Relaxed surfaces of Bi2O3 (Pccn)

Miller indices refer to the conventional cell with roughly a = 5.0 Å, b = 12.8 Å, c = 5.6 Å. A slab's termination, or an adsorbate's site, needn't be the most stable one. Unless it was free, the lattice is the bulk crystal's, which may come from another functional.

A (110) slab with H added as an adsorbate (16 Bi, 1 H and 24 O atoms, net moment 1 μB), relaxed in r2SCAN with the first 16 atoms held:
41
Lattice="5.6019 0 0 0 13.682 0 0 0 22.3588" pbc="T T F"
Bi 1.011 3.416 6.043
Bi 4.582 10.257 6.045
O 4.777 2.33 6.077
O 0.814 9.173 6.082
Bi 3.846 6.274 7.127
Bi 1.743 13.11 7.127
O 1.88 1.923 7.224
O 3.709 8.763 7.225
O 2.767 4.408 7.468
O 0.002 4.531 7.496
O 2.824 11.248 7.475
O 5.589 11.375 7.498
Bi 3.841 2.504 7.909
Bi 1.751 9.345 7.914
O 3.633 0.097 7.978
O 1.955 6.937 7.977
O 4.727 6.439 9.044
O 0.846 13.294 9.032
Bi 1.074 5.454 9.153
Bi 4.523 12.329 9.163
Bi 0.979 1.433 10.594
Bi 4.636 8.217 10.659
O 0.952 7.24 10.831
O 4.626 0.437 10.883
O 3.744 6.815 11.907
Bi 3.962 4.38 11.962
Bi 1.916 11.204 12.079
O 0.046 2.452 12.324
O 0.126 9.274 12.285
O 2.867 2.486 12.426
O 2.936 9.321 12.362
O 2.012 4.985 12.698
Bi 1.842 7.427 12.723
O 3.886 11.805 12.77
Bi 4.004 0.717 12.879
O 1.854 13.651 12.898
H 1.635 13.178 13.721
Bi 1.118 3.461 13.816
O 4.903 4.586 13.793
Bi 4.73 10.231 13.848
O 1.018 11.232 13.954

A (110) slab with H added as an adsorbate (16 Bi, 1 H and 24 O atoms, net moment 1 μB), relaxed in r2SCAN with the first 16 atoms held:
41
Lattice="5.6019 0 0 0 13.682 0 0 0 22.3588" pbc="T T F"
Bi 1.011 3.416 6.043
Bi 4.582 10.257 6.045
O 4.777 2.33 6.077
O 0.814 9.173 6.082
Bi 3.846 6.274 7.127
Bi 1.743 13.11 7.127
O 1.88 1.923 7.224
O 3.709 8.763 7.225
O 2.767 4.408 7.468
O 0.002 4.531 7.496
O 2.824 11.248 7.475
O 5.589 11.375 7.498
Bi 3.841 2.504 7.909
Bi 1.751 9.345 7.914
O 3.633 0.097 7.978
O 1.955 6.937 7.977
O 4.774 6.487 9.009
Bi 1.054 5.447 9.103
O 0.889 13.309 9.055
Bi 4.514 12.286 9.191
Bi 0.962 1.331 10.651
O 4.605 0.482 10.766
Bi 4.402 8.251 10.831
O 2.353 8.999 11.433
O 0.466 6.647 11.48
Bi 1.851 11.227 11.472
O 3.334 6.606 11.561
Bi 3.647 4.276 11.89
O 1.889 13.587 11.871
H 0.027 6 12.108
O 5.505 2.314 12.363
O 3.907 11.688 12.446
Bi 3.799 0.512 12.722
O 2.681 2.438 12.723
Bi 1.876 7.455 12.862
O 5.019 8.736 12.856
O 2.124 4.99 13.165
O 5.048 4.87 13.278
O 1.239 11.01 13.479
Bi 0.913 3.417 13.863
Bi 4.863 10.536 13.892

A (110) slab with H added as an adsorbate (16 Bi, 1 H and 24 O atoms, net moment 1 μB), relaxed in r2SCAN with the first 16 atoms held:
41
Lattice="5.6019 0 0 0 13.682 0 0 0 22.3588" pbc="T T F"
Bi 1.011 3.416 6.043
Bi 4.582 10.257 6.045
O 4.777 2.33 6.077
O 0.814 9.173 6.082
Bi 3.846 6.274 7.127
Bi 1.743 13.11 7.127
O 1.88 1.923 7.224
O 3.709 8.763 7.225
O 2.767 4.408 7.468
O 0.002 4.531 7.496
O 2.824 11.248 7.475
O 5.589 11.375 7.498
Bi 3.841 2.504 7.909
Bi 1.751 9.345 7.914
O 3.633 0.097 7.978
O 1.955 6.937 7.977
O 4.705 6.432 9.043
O 0.884 13.286 9.043
Bi 1.057 5.487 9.162
Bi 4.506 12.305 9.163
Bi 1.069 1.322 10.644
Bi 4.528 8.195 10.704
O 4.72 0.411 10.814
O 0.864 7.226 10.841
Bi 1.867 11.196 11.77
O 2.014 13.586 11.849
Bi 3.857 4.363 11.93
O 3.627 6.726 11.879
O 2.802 9.223 12.294
O 0.038 2.267 12.379
O 2.803 2.449 12.427
O 5.566 9.118 12.441
O 1.887 4.91 12.61
Bi 3.884 0.616 12.728
Bi 1.719 7.381 12.737
O 3.747 11.701 12.733
Bi 1.029 3.426 13.808
O 4.807 4.531 13.755
Bi 4.375 10.057 13.864
O 0.692 11.021 14.374
H 0.59 11.922 14.698

A (110) slab (16 Bi and 24 O atoms), relaxed in r2SCAN with the first 16 atoms held:
40
Lattice="5.6019 0 0 0 13.682 0 0 0 22.3588" pbc="T T F"
Bi 1.011 3.416 6.043
Bi 4.582 10.257 6.045
O 4.777 2.33 6.077
O 0.814 9.173 6.082
Bi 3.846 6.274 7.127
Bi 1.743 13.11 7.127
O 1.88 1.923 7.224
O 3.709 8.763 7.225
O 2.767 4.408 7.468
O 0.002 4.531 7.496
O 2.824 11.248 7.475
O 5.589 11.375 7.498
Bi 3.841 2.504 7.909
Bi 1.751 9.345 7.914
O 3.633 0.097 7.978
O 1.955 6.937 7.977
O 4.708 6.435 9.041
O 0.88 13.277 9.04
Bi 1.056 5.491 9.168
Bi 4.532 12.332 9.169
Bi 1.056 1.34 10.706
Bi 4.53 8.187 10.706
O 4.711 0.39 10.837
O 0.881 7.245 10.829
O 3.63 6.729 11.884
O 1.959 13.57 11.887
Bi 3.836 4.319 11.959
Bi 1.749 11.161 11.969
O 5.601 2.295 12.384
O 2.763 2.419 12.401
O 5.589 9.147 12.377
O 2.827 9.257 12.406
O 1.877 4.903 12.644
Bi 3.844 0.554 12.747
Bi 1.744 7.392 12.741
O 3.702 11.747 12.669
Bi 1.002 3.419 13.833
O 4.772 4.502 13.791
Bi 4.583 10.253 13.84
O 0.809 11.346 13.799
